Relaxed structures: Im-3m Na(100) on Pnnm CrB4(100)

8 cells of Na(100) on 9 of CrB4(100), with [001] along [001]; the film is strained by +2.0% and −2.3% in the plane and +0.3% along its normal. The learned potential PET-MAD placed the film on the substrate, for up to three pairs of terminations. DFT then relaxed up to 6 Å on each side of the interface, with the rest of the substrate held and the rest of the film rigid, and the same atoms of each slab alone.

The interface (B180Cr45Na48), relaxed in r2SCAN+rVV10:
273
Lattice="8.5354 0 0 0 16.3548 0 0 0 36" pbc="T T F"
Cr 1.425 2.754 6.575
Cr 4.27 2.754 6.575
Cr 7.115 2.754 6.575
Cr 1.425 8.205 6.575
Cr 4.27 8.205 6.575
Cr 7.115 8.205 6.575
Cr 1.425 13.657 6.575
Cr 4.27 13.657 6.575
Cr 7.115 13.657 6.575
B 1.423 0.821 7.429
B 4.268 0.821 7.429
B 7.114 0.821 7.429
B 1.423 6.272 7.429
B 4.268 6.272 7.429
B 7.114 6.272 7.429
B 1.423 11.724 7.429
B 4.268 11.724 7.429
B 7.114 11.724 7.429
B 1.422 4.541 7.533
B 4.267 4.541 7.533
B 7.112 4.541 7.533
B 1.422 9.992 7.533
B 4.267 9.992 7.533
B 7.112 9.992 7.533
B 1.422 15.444 7.533
B 4.267 15.444 7.533
B 7.112 15.444 7.533
B 0.002 1.781 7.72
B 2.847 1.781 7.72
B 5.692 1.781 7.72
B 0.002 7.233 7.72
B 2.847 7.233 7.72
B 5.692 7.233 7.72
B 0.002 12.684 7.72
B 2.847 12.684 7.72
B 5.692 12.684 7.72
B 0.002 3.562 7.96
B 2.847 3.562 7.96
B 5.692 3.562 7.96
B 0.002 9.014 7.96
B 2.847 9.014 7.96
B 5.692 9.014 7.96
B 0.002 14.466 7.96
B 2.847 14.466 7.96
B 5.692 14.466 7.96
Cr 0 0.028 8.909
Cr 2.845 0.028 8.909
Cr 5.691 0.028 8.909
Cr 0 5.479 8.909
Cr 2.845 5.479 8.909
Cr 5.691 5.479 8.909
Cr 0 10.931 8.909
Cr 2.845 10.931 8.909
Cr 5.691 10.931 8.909
B 0.001 1.976 9.73
B 2.846 1.976 9.73
B 5.691 1.976 9.73
B 0.001 7.428 9.73
B 2.846 7.428 9.73
B 5.691 7.428 9.73
B 0.001 12.88 9.73
B 2.846 12.88 9.73
B 5.691 12.88 9.73
B 0.001 3.682 9.88
B 2.846 3.682 9.88
B 5.691 3.682 9.88
B 0.001 9.134 9.88
B 2.846 9.134 9.88
B 5.691 9.134 9.88
B 0.001 14.585 9.88
B 2.846 14.585 9.88
B 5.691 14.585 9.88
B 1.424 0.978 10.181
B 4.269 0.978 10.181
B 7.114 0.978 10.181
B 1.424 6.429 10.181
B 4.269 6.429 10.181
B 7.114 6.429 10.181
B 1.424 11.881 10.181
B 4.269 11.881 10.181
B 7.114 11.881 10.181
B 1.422 4.711 10.455
B 4.267 4.711 10.455
B 7.112 4.711 10.455
B 1.422 10.163 10.455
B 4.267 10.163 10.455
B 7.112 10.163 10.455
B 1.422 15.615 10.455
B 4.267 15.615 10.455
B 7.112 15.615 10.455
Cr 1.423 2.726 11.234
Cr 4.268 2.726 11.234
Cr 7.113 2.726 11.234
Cr 1.423 8.177 11.234
Cr 4.268 8.177 11.234
Cr 7.113 8.177 11.234
Cr 1.423 13.629 11.234
Cr 4.268 13.629 11.234
Cr 7.113 13.629 11.234
B 1.423 0.717 12.002
B 4.268 0.717 12.002
B 7.113 0.717 12.002
B 1.423 6.169 12.002
B 4.268 6.169 12.002
B 7.113 6.169 12.002
B 1.423 11.621 12.002
B 4.268 11.621 12.002
B 7.113 11.621 12.002
B 1.423 4.47 12.295
B 4.268 4.47 12.295
B 7.113 4.47 12.295
B 1.423 9.921 12.295
B 4.268 9.921 12.295
B 7.113 9.921 12.295
B 1.423 15.373 12.295
B 4.268 15.373 12.295
B 7.113 15.373 12.295
B 0 1.744 12.527
B 2.845 1.744 12.527
B 5.69 1.744 12.527
B 0 7.195 12.527
B 2.845 7.195 12.527
B 5.69 7.195 12.527
B 0 12.647 12.527
B 2.845 12.647 12.527
B 5.69 12.647 12.527
B 0 3.443 12.819
B 2.845 3.443 12.819
B 5.69 3.443 12.819
B 0 8.895 12.819
B 2.845 8.895 12.819
B 5.69 8.895 12.819
B 0 14.346 12.819
B 2.845 14.346 12.819
B 5.69 14.346 12.819
Cr 0.001 0.004 13.598
Cr 2.845 0.003 13.592
Cr 5.691 0.003 13.592
Cr 0 5.454 13.596
Cr 2.843 5.455 13.589
Cr 5.691 5.454 13.588
Cr 2.842 10.906 13.587
Cr 5.69 10.905 13.585
Cr 8.534 10.906 13.593
B 0.003 2.011 14.34
B 2.842 2.012 14.335
B 5.694 2.012 14.334
B 2.838 7.467 14.329
B 5.693 7.465 14.329
B 8.533 7.466 14.338
B -0.001 12.915 14.337
B 2.836 12.913 14.327
B 5.697 12.915 14.325
B 2.835 14.62 14.65
B 5.7 14.62 14.648
B 0.002 3.721 14.664
B 2.845 3.721 14.658
B 5.693 3.719 14.656
B 2.836 9.174 14.656
B 5.692 9.172 14.653
B 8.532 9.176 14.669
B 0 14.625 14.668
B 4.267 11.887 14.844
B 1.425 0.981 14.885
B 4.267 0.987 14.864
B 7.116 0.982 14.882
B 1.42 6.437 14.876
B 4.266 6.436 14.855
B 7.111 6.435 14.875
B 1.42 11.883 14.879
B 7.112 11.884 14.873
B 1.426 4.746 15.219
B 4.27 4.748 15.206
B 7.11 4.744 15.214
B 1.423 10.197 15.23
B 4.267 10.198 15.197
B 7.102 10.195 15.221
B 1.427 15.645 15.225
B 4.268 15.638 15.176
B 7.108 15.645 15.223
Cr 1.432 2.713 15.93
Cr 4.264 2.709 15.917
Cr 7.116 2.712 15.929
Cr 1.417 8.166 15.925
Cr 4.263 8.158 15.909
Cr 7.108 8.162 15.927
Cr 1.419 13.612 15.921
Cr 4.266 13.607 15.902
Cr 7.112 13.61 15.92
B 4.271 0.708 16.736
B 4.271 6.147 16.683
B 7.096 6.158 16.748
B 4.269 11.592 16.672
B 7.091 11.602 16.745
B 1.437 0.704 16.772
B 7.105 0.703 16.764
B 1.427 6.164 16.758
B 1.43 11.606 16.765
B 4.266 9.886 17.031
B 4.286 15.338 16.986
B 1.44 4.445 17.103
B 4.285 4.439 17.064
B 7.089 4.443 17.09
B 1.444 9.884 17.123
B 7.067 9.88 17.098
B 1.455 15.325 17.111
B 7.073 15.33 17.104
B 0.011 1.736 17.204
B 2.852 1.731 17.235
B 5.683 1.723 17.206
B 2.844 7.187 17.183
B 5.669 7.171 17.206
B 8.529 7.19 17.188
B 2.862 12.616 17.182
B 5.673 12.621 17.192
B 8.527 12.627 17.192
B 0.005 3.427 17.389
B 2.859 3.424 17.39
B 5.685 3.41 17.372
B 5.653 8.846 17.387
B 2.872 8.857 17.387
B 8.522 8.868 17.421
B 2.874 14.294 17.373
B 5.657 14.296 17.371
B 8.529 14.311 17.406
Na 8.507 5.508 19.064
Na 8.38 10.896 19.069
Na 0.005 16.268 19.072
Na 3.772 5.849 19.165
Na 4.294 11.151 19.189
Na 3.743 16.022 19.205
Na 7.08 2.517 19.319
Na 1.475 2.725 19.45
Na 4.295 2.66 19.39
Na 1.634 13.382 19.433
Na 1.659 8.315 19.533
Na 6.761 13.61 19.503
Na 6.672 8.103 19.572
Na 6.13 4.878 21.648
Na 6.037 0.371 21.886
Na 1.933 0.104 22.008
Na 4.112 13.818 22.546
Na 3.872 10.332 22.835
Na 8.21 10.516 22.785
Na 3.671 6.733 22.909
Na 0.036 6.788 22.865
Na 8.197 14.122 22.886
Na 8.415 2.736 23.014
Na 3.762 2.833 23.042
Na 1.821 0.408 25.316
Na 6.088 0.408 25.316
Na 1.821 4.497 25.316
Na 6.088 4.497 25.316
Na 1.821 8.586 25.316
Na 6.088 8.586 25.316
Na 1.821 12.674 25.316
Na 6.088 12.674 25.316
Na 3.957 2.455 27.379
Na 8.225 2.455 27.379
Na 3.957 6.544 27.379
Na 8.225 6.544 27.379
Na 3.957 10.633 27.379
Na 8.225 10.633 27.379
Na 3.957 14.722 27.379
Na 8.225 14.722 27.379
Na 1.828 0.413 29.542
Na 6.096 0.413 29.542
Na 1.828 4.502 29.542
Na 6.096 4.502 29.542
Na 1.828 8.591 29.542
Na 6.096 8.591 29.542
Na 1.828 12.68 29.542
Na 6.096 12.68 29.542

The strained slab of Im-3m Na(100) alone (Na48), relaxed in r2SCAN+rVV10:
48
Lattice="8.5354 0 0 0 16.3548 0 0 0 24" pbc="T T F"
Na 3.948 2.446 6.742
Na 8.217 2.445 6.747
Na 3.958 6.532 6.747
Na 3.959 10.617 6.731
Na 8.225 10.609 6.738
Na 3.965 14.721 6.739
Na 8.222 6.529 6.764
Na 8.226 14.718 6.753
Na 1.824 0.401 8.903
Na 6.089 0.406 8.908
Na 1.82 4.487 8.906
Na 6.083 4.49 8.914
Na 1.827 8.58 8.906
Na 6.084 8.576 8.909
Na 1.824 12.66 8.89
Na 6.088 12.659 8.892
Na 3.953 2.437 10.973
Na 8.22 2.438 10.966
Na 3.949 6.528 10.969
Na 8.226 6.531 10.967
Na 3.949 10.626 10.97
Na 8.225 10.62 10.963
Na 3.953 14.7 10.962
Na 8.224 14.7 10.957
Na 1.821 0.391 13.043
Na 6.089 0.391 13.043
Na 1.821 4.479 13.043
Na 6.089 4.479 13.043
Na 1.821 8.568 13.043
Na 6.089 8.568 13.043
Na 1.821 12.657 13.043
Na 6.089 12.657 13.043
Na 3.958 2.438 15.106
Na 8.225 2.438 15.106
Na 3.958 6.527 15.106
Na 8.225 6.527 15.106
Na 3.958 10.615 15.106
Na 8.225 10.615 15.106
Na 3.958 14.704 15.106
Na 8.225 14.704 15.106
Na 1.829 0.396 17.268
Na 6.096 0.396 17.268
Na 1.829 4.484 17.268
Na 6.096 4.484 17.268
Na 1.829 8.573 17.268
Na 6.096 8.573 17.268
Na 1.829 12.662 17.268
Na 6.096 12.662 17.268

The interface (B180Cr45Na48), relaxed in r2SCAN+rVV10:
273
Lattice="8.5354 0 0 0 16.3548 0 0 0 38.4" pbc="T T F"
B 1.422 4.138 7.63
B 4.267 4.138 7.63
B 7.112 4.138 7.63
B 1.422 9.59 7.63
B 4.267 9.59 7.63
B 7.112 9.59 7.63
B 1.422 15.042 7.63
B 4.267 15.042 7.63
B 7.112 15.042 7.63
B 2.844 3.291 7.913
B 5.689 3.291 7.913
B 8.534 3.291 7.913
B 2.844 8.743 7.913
B 5.689 8.743 7.913
B 8.534 8.743 7.913
B 2.844 14.194 7.913
B 5.689 14.194 7.913
B 8.534 14.194 7.913
Cr 2.844 5.406 8.448
Cr 5.689 5.406 8.448
Cr 8.534 5.406 8.448
Cr 2.844 10.858 8.448
Cr 5.689 10.858 8.448
Cr 8.534 10.858 8.448
Cr 2.844 16.31 8.448
Cr 5.689 16.31 8.448
Cr 8.534 16.31 8.448
B 0 2.039 9.232
B 2.845 2.039 9.232
B 5.691 2.039 9.232
B 0 7.491 9.232
B 2.845 7.491 9.232
B 5.691 7.491 9.232
B 0 12.943 9.232
B 2.845 12.943 9.232
B 5.691 12.943 9.232
B 0.001 3.728 9.627
B 2.846 3.728 9.627
B 5.691 3.728 9.627
B 0.001 9.18 9.627
B 2.846 9.18 9.627
B 5.691 9.18 9.627
B 0.001 14.631 9.627
B 2.846 14.631 9.627
B 5.691 14.631 9.627
B 1.423 1.048 9.672
B 4.268 1.048 9.672
B 7.113 1.048 9.672
B 1.423 6.5 9.672
B 4.268 6.5 9.672
B 7.113 6.5 9.672
B 1.423 11.952 9.672
B 4.268 11.952 9.672
B 7.113 11.952 9.672
B 1.421 4.769 10.083
B 4.266 4.769 10.083
B 7.112 4.769 10.083
B 1.421 10.221 10.083
B 4.266 10.221 10.083
B 7.112 10.221 10.083
B 1.421 15.672 10.083
B 4.266 15.672 10.083
B 7.112 15.672 10.083
Cr 1.421 2.729 10.905
Cr 4.266 2.729 10.905
Cr 7.112 2.729 10.905
Cr 1.421 8.181 10.905
Cr 4.266 8.181 10.905
Cr 7.112 8.181 10.905
Cr 1.421 13.632 10.905
Cr 4.266 13.632 10.905
Cr 7.112 13.632 10.905
B 1.423 0.719 11.595
B 4.268 0.719 11.595
B 7.113 0.719 11.595
B 1.423 6.171 11.595
B 4.268 6.171 11.595
B 7.113 6.171 11.595
B 1.423 11.622 11.595
B 4.268 11.622 11.595
B 7.113 11.622 11.595
B 1.423 4.478 11.922
B 4.268 4.478 11.922
B 7.114 4.478 11.922
B 1.423 9.93 11.922
B 4.268 9.93 11.922
B 7.114 9.93 11.922
B 1.423 15.381 11.922
B 4.268 15.381 11.922
B 7.114 15.381 11.922
B 0 1.744 12.144
B 2.845 1.744 12.144
B 5.69 1.744 12.144
B 0 7.195 12.144
B 2.845 7.195 12.144
B 5.69 7.195 12.144
B 0 12.647 12.144
B 2.845 12.647 12.144
B 5.69 12.647 12.144
B 0 3.443 12.437
B 2.845 3.443 12.437
B 5.69 3.443 12.437
B 0 8.895 12.437
B 2.845 8.895 12.437
B 5.69 8.895 12.437
B 0 14.346 12.437
B 2.845 14.346 12.437
B 5.69 14.346 12.437
Cr 0 0 13.205
Cr 2.845 0 13.205
Cr 5.69 0 13.205
Cr 0 5.452 13.205
Cr 2.845 5.452 13.205
Cr 5.69 5.452 13.205
Cr 0 10.903 13.205
Cr 2.845 10.903 13.205
Cr 5.69 10.903 13.205
B 0 2.009 13.973
B 2.845 2.009 13.973
B 5.69 2.009 13.973
B 0 7.46 13.973
B 2.845 7.46 13.973
B 5.69 7.46 13.973
B 0 12.912 13.973
B 2.845 12.912 13.973
B 5.69 12.912 13.973
B 0.003 3.714 14.276
B 2.845 3.713 14.277
B 5.687 3.714 14.275
B 0.003 9.165 14.277
B 2.845 9.166 14.281
B 5.687 9.165 14.277
B 0.003 14.616 14.274
B 2.845 14.617 14.277
B 5.687 14.616 14.274
B 1.425 0.977 14.49
B 4.265 0.977 14.49
B 7.113 0.977 14.477
B 1.425 6.429 14.49
B 4.265 6.429 14.49
B 7.113 6.428 14.478
B 1.423 11.881 14.49
B 4.267 11.88 14.49
B 7.113 11.879 14.482
B 1.425 4.735 14.816
B 4.265 4.735 14.816
B 7.113 4.735 14.809
B 1.423 10.187 14.819
B 4.267 10.187 14.819
B 7.113 10.185 14.811
B 1.426 15.638 14.815
B 4.265 15.639 14.814
B 7.113 15.638 14.806
Cr 1.426 2.723 15.539
Cr 4.264 2.723 15.539
Cr 7.113 2.721 15.53
Cr 1.425 8.174 15.544
Cr 4.265 8.174 15.543
Cr 7.113 8.171 15.532
Cr 1.423 13.627 15.539
Cr 4.268 13.627 15.539
Cr 7.113 13.624 15.53
B 1.427 0.682 16.326
B 4.262 0.682 16.325
B 7.113 0.677 16.302
B 1.428 6.13 16.329
B 4.261 6.13 16.328
B 7.113 6.123 16.302
B 1.422 11.58 16.33
B 4.268 11.58 16.33
B 7.113 11.583 16.308
B 1.424 4.422 16.727
B 4.266 4.422 16.726
B 7.113 4.418 16.711
B 1.421 9.873 16.734
B 4.269 9.873 16.733
B 7.113 9.871 16.717
B 1.422 15.328 16.724
B 4.268 15.328 16.724
B 7.113 15.326 16.705
B 2.845 1.729 16.802
B 5.691 1.724 16.757
B 8.534 1.724 16.759
B 2.845 7.176 16.805
B 5.691 7.167 16.755
B 8.534 7.167 16.757
B 2.845 12.628 16.78
B 5.693 12.63 16.771
B 8.533 12.63 16.771
B 2.845 3.415 17.177
B 5.691 3.414 17.163
B 8.534 3.414 17.163
B 2.845 8.865 17.188
B 5.693 8.861 17.168
B 8.533 8.861 17.168
B 2.845 14.322 17.168
B 5.699 14.321 17.162
B 8.527 14.321 17.161
Cr 5.711 0.083 17.927
Cr 8.514 0.083 17.929
Cr 5.713 5.526 17.936
Cr 8.511 5.526 17.938
Cr 5.73 10.988 17.95
Cr 2.845 0.075 17.973
Cr 2.846 5.514 17.976
Cr 2.846 10.982 17.969
Cr 8.495 10.987 17.95
B 2.846 2.141 18.534
B 5.705 2.131 18.472
B 8.52 2.131 18.475
B 2.845 7.571 18.534
B 5.708 7.569 18.463
B 8.517 7.569 18.465
B 5.723 13.045 18.484
B 8.502 13.046 18.484
B 2.846 13.06 18.504
B 7.112 1.287 18.78
B 7.112 6.737 18.803
B 1.416 12.225 18.789
B 4.275 12.224 18.793
B 1.406 1.297 18.86
B 4.285 1.297 18.857
B 1.404 6.73 18.861
B 4.287 6.731 18.859
B 7.113 12.189 18.896
Na 1.155 3.849 20.004
Na 4.564 3.849 20.015
Na 1.178 9.214 19.969
Na 4.521 9.214 19.97
Na 1.148 14.842 19.979
Na 4.557 14.843 19.981
Na 0.299 11.99 21.135
Na 5.414 11.988 21.134
Na 2.858 1.174 21.375
Na 7.16 1.524 21.366
Na 7.155 6.029 21.371
Na 2.859 6.455 21.383
Na 7.131 9.533 22.752
Na 7.13 14.521 22.766
Na 2.862 10.117 22.951
Na 2.865 14.008 22.988
Na 0.823 3.862 23.978
Na 4.959 3.865 23.983
Na 0.808 0.158 24.393
Na 4.93 0.166 24.386
Na 0.827 7.612 24.39
Na 4.911 7.609 24.387
Na 0.552 12.054 24.687
Na 5.189 12.052 24.685
Na 2.874 1.837 26.613
Na 7.142 1.837 26.613
Na 2.874 5.926 26.613
Na 7.142 5.926 26.613
Na 2.874 10.014 26.613
Na 7.142 10.014 26.613
Na 2.874 14.103 26.613
Na 7.142 14.103 26.613
Na 0.743 3.884 28.676
Na 5.01 3.884 28.676
Na 0.743 7.973 28.676
Na 5.01 7.973 28.676
Na 0.743 12.062 28.676
Na 5.01 12.062 28.676
Na 0.743 16.15 28.676
Na 5.01 16.15 28.676
Na 2.881 1.842 30.838
Na 7.149 1.842 30.838
Na 2.881 5.931 30.838
Na 7.149 5.931 30.838
Na 2.881 10.02 30.838
Na 7.149 10.02 30.838
Na 2.881 14.108 30.838
Na 7.149 14.108 30.838

The interface (B180Cr45Na48), relaxed in r2SCAN+rVV10:
273
Lattice="8.5354 0 0 0 16.3548 0 0 0 36" pbc="T T F"
B 1.421 0.831 6.572
B 4.266 0.831 6.572
B 7.111 0.831 6.572
B 1.421 6.283 6.572
B 4.266 6.283 6.572
B 7.111 6.283 6.572
B 1.421 11.735 6.572
B 4.266 11.735 6.572
B 7.111 11.735 6.572
B 2.842 1.748 6.654
B 5.687 1.748 6.654
B 8.532 1.748 6.654
B 2.842 7.199 6.654
B 5.687 7.199 6.654
B 8.532 7.199 6.654
B 2.842 12.651 6.654
B 5.687 12.651 6.654
B 8.532 12.651 6.654
B 1.42 4.333 6.831
B 4.265 4.333 6.831
B 7.11 4.333 6.831
B 1.42 9.785 6.831
B 4.265 9.785 6.831
B 7.11 9.785 6.831
B 1.42 15.236 6.831
B 4.265 15.236 6.831
B 7.11 15.236 6.831
B 2.841 3.399 7.067
B 5.686 3.399 7.067
B 8.532 3.399 7.067
B 2.841 8.851 7.067
B 5.686 8.851 7.067
B 8.532 8.851 7.067
B 2.841 14.303 7.067
B 5.686 14.303 7.067
B 8.532 14.303 7.067
Cr 2.844 5.439 7.8
Cr 5.689 5.439 7.8
Cr 8.534 5.439 7.8
Cr 2.844 10.89 7.8
Cr 5.689 10.89 7.8
Cr 8.534 10.89 7.8
Cr 2.844 16.342 7.8
Cr 5.689 16.342 7.8
Cr 8.534 16.342 7.8
B 0 2.029 8.582
B 2.845 2.029 8.582
B 5.691 2.029 8.582
B 0 7.48 8.582
B 2.845 7.48 8.582
B 5.691 7.48 8.582
B 0 12.932 8.582
B 2.845 12.932 8.582
B 5.691 12.932 8.582
B 0.001 3.711 8.927
B 2.846 3.711 8.927
B 5.691 3.711 8.927
B 0.001 9.163 8.927
B 2.846 9.163 8.927
B 5.691 9.163 8.927
B 0.001 14.614 8.927
B 2.846 14.614 8.927
B 5.691 14.614 8.927
B 1.422 0.999 9.13
B 4.267 0.999 9.13
B 7.112 0.999 9.13
B 1.422 6.451 9.13
B 4.267 6.451 9.13
B 7.112 6.451 9.13
B 1.422 11.902 9.13
B 4.267 11.902 9.13
B 7.112 11.902 9.13
B 1.421 4.73 9.445
B 4.266 4.73 9.445
B 7.111 4.73 9.445
B 1.421 10.182 9.445
B 4.266 10.182 9.445
B 7.111 10.182 9.445
B 1.421 15.633 9.445
B 4.266 15.633 9.445
B 7.111 15.633 9.445
Cr 1.421 2.728 10.195
Cr 4.267 2.728 10.195
Cr 7.112 2.728 10.195
Cr 1.421 8.179 10.195
Cr 4.267 8.179 10.195
Cr 7.112 8.179 10.195
Cr 1.421 13.631 10.195
Cr 4.267 13.631 10.195
Cr 7.112 13.631 10.195
B 1.423 0.717 10.964
B 4.268 0.717 10.964
B 7.113 0.717 10.964
B 1.423 6.169 10.964
B 4.268 6.169 10.964
B 7.113 6.169 10.964
B 1.423 11.621 10.964
B 4.268 11.621 10.964
B 7.113 11.621 10.964
B 1.423 4.47 11.257
B 4.268 4.47 11.257
B 7.113 4.47 11.257
B 1.423 9.921 11.257
B 4.268 9.921 11.257
B 7.113 9.921 11.257
B 1.423 15.373 11.257
B 4.268 15.373 11.257
B 7.113 15.373 11.257
B 0 1.744 11.489
B 2.845 1.744 11.489
B 5.69 1.744 11.489
B 0 7.195 11.489
B 2.845 7.195 11.489
B 5.69 7.195 11.489
B 0 12.647 11.489
B 2.845 12.647 11.489
B 5.69 12.647 11.489
B 0 3.443 11.782
B 2.845 3.443 11.782
B 5.69 3.443 11.782
B 0 8.895 11.782
B 2.845 8.895 11.782
B 5.69 8.895 11.782
B 0 14.346 11.782
B 2.845 14.346 11.782
B 5.69 14.346 11.782
Cr 0 0 12.55
Cr 2.845 0 12.55
Cr 5.69 0 12.55
Cr 0 5.452 12.55
Cr 2.845 5.452 12.55
Cr 5.69 5.452 12.55
Cr 0 10.903 12.55
Cr 2.845 10.903 12.55
Cr 5.69 10.903 12.55
B 0.001 1.995 13.33
B 2.845 1.994 13.328
B 5.692 1.994 13.328
B 0.001 7.445 13.334
B 2.844 7.444 13.331
B 5.693 7.444 13.331
B 0.001 12.894 13.335
B 2.844 12.897 13.331
B 5.693 12.897 13.331
B 0.002 3.702 13.618
B 2.845 3.703 13.615
B 5.693 3.703 13.615
B 0.001 9.155 13.619
B 2.844 9.152 13.615
B 5.694 9.152 13.615
B 0.001 14.604 13.617
B 2.844 14.606 13.615
B 5.694 14.605 13.615
B 1.424 0.963 13.913
B 4.268 0.964 13.907
B 7.114 0.963 13.912
B 1.423 6.414 13.913
B 4.269 6.414 13.905
B 7.115 6.415 13.912
B 1.423 11.864 13.919
B 4.269 11.868 13.901
B 7.114 11.864 13.92
B 1.423 4.71 14.107
B 4.269 4.707 14.1
B 7.115 4.71 14.106
B 1.424 10.159 14.108
B 4.269 10.16 14.093
B 7.113 10.159 14.109
B 1.423 15.612 14.103
B 4.269 15.613 14.098
B 7.115 15.611 14.101
Cr 1.426 2.742 14.87
Cr 4.269 2.743 14.86
Cr 7.113 2.742 14.867
Cr 1.421 8.195 14.874
Cr 4.27 8.19 14.859
Cr 7.116 8.196 14.874
Cr 1.423 13.645 14.873
Cr 4.27 13.65 14.862
Cr 7.115 13.644 14.873
B 1.425 0.803 15.807
B 4.27 0.798 15.802
B 7.116 0.806 15.807
B 1.426 6.245 15.805
B 4.271 6.248 15.807
B 7.114 6.246 15.803
B 1.426 11.705 15.831
B 4.271 11.706 15.772
B 7.113 11.703 15.837
B 4.271 9.934 16.017
B 1.429 4.479 16.074
B 4.271 4.489 16.063
B 7.113 4.476 16.07
B 1.427 9.945 16.082
B 7.112 9.947 16.09
B 1.425 15.397 16.061
B 4.27 15.398 16.057
B 7.114 15.396 16.056
B 0.004 1.79 16.278
B 2.86 1.787 16.267
B 5.681 1.789 16.267
B 2.865 3.525 16.35
B 0.002 7.233 16.271
B 2.853 7.235 16.271
B 5.688 7.237 16.272
B 2.853 8.978 16.348
B 0 12.688 16.29
B 2.855 12.696 16.27
B 5.687 12.696 16.277
B 0.002 14.438 16.347
B 2.853 14.44 16.344
B 5.687 14.438 16.346
B 0.004 3.521 16.366
B 5.676 3.523 16.354
B 0.001 8.988 16.357
B 5.689 8.978 16.354
Cr 2.848 0.004 17.229
Cr 5.697 0.003 17.219
Cr 8.534 0.002 17.222
Cr 2.848 5.45 17.23
Cr 5.698 5.45 17.219
Cr 8.533 5.443 17.219
Cr 2.911 10.899 17.203
Cr 5.621 10.9 17.216
Cr 0.009 10.903 17.275
Na 7.111 8.029 18.434
Na 1.44 8.07 18.402
Na 1.442 13.642 18.402
Na 7.109 13.691 18.44
Na 1.643 2.684 18.468
Na 6.953 2.681 18.473
Na 4.276 8.103 18.506
Na 4.275 13.633 18.511
Na 4.376 0.619 20.087
Na 4.38 4.8 20.064
Na 2.687 10.869 20.115
Na 6.162 10.868 20.156
Na 0.265 0.162 20.406
Na 0.265 5.249 20.398
Na 0.22 8.977 21.52
Na 0.218 12.785 21.51
Na 2.389 2.716 22.72
Na 6.666 2.713 22.667
Na 2.62 6.798 22.811
Na 6.41 6.761 22.762
Na 2.61 14.981 22.822
Na 6.41 15.013 22.765
Na 2.606 10.893 23.373
Na 6.522 10.888 23.425
Na 0.275 0.668 25.189
Na 4.543 0.668 25.189
Na 0.275 4.757 25.189
Na 4.543 4.757 25.189
Na 0.275 8.846 25.189
Na 4.543 8.846 25.189
Na 0.275 12.934 25.189
Na 4.543 12.934 25.189
Na 2.411 2.715 27.251
Na 6.679 2.715 27.251
Na 2.411 6.804 27.251
Na 6.679 6.804 27.251
Na 2.411 10.893 27.251
Na 6.679 10.893 27.251
Na 2.411 14.982 27.251
Na 6.679 14.982 27.251
Na 0.282 0.673 29.414
Na 4.55 0.673 29.414
Na 0.282 4.762 29.414
Na 4.55 4.762 29.414
Na 0.282 8.851 29.414
Na 4.55 8.851 29.414
Na 0.282 12.94 29.414
Na 4.55 12.94 29.414
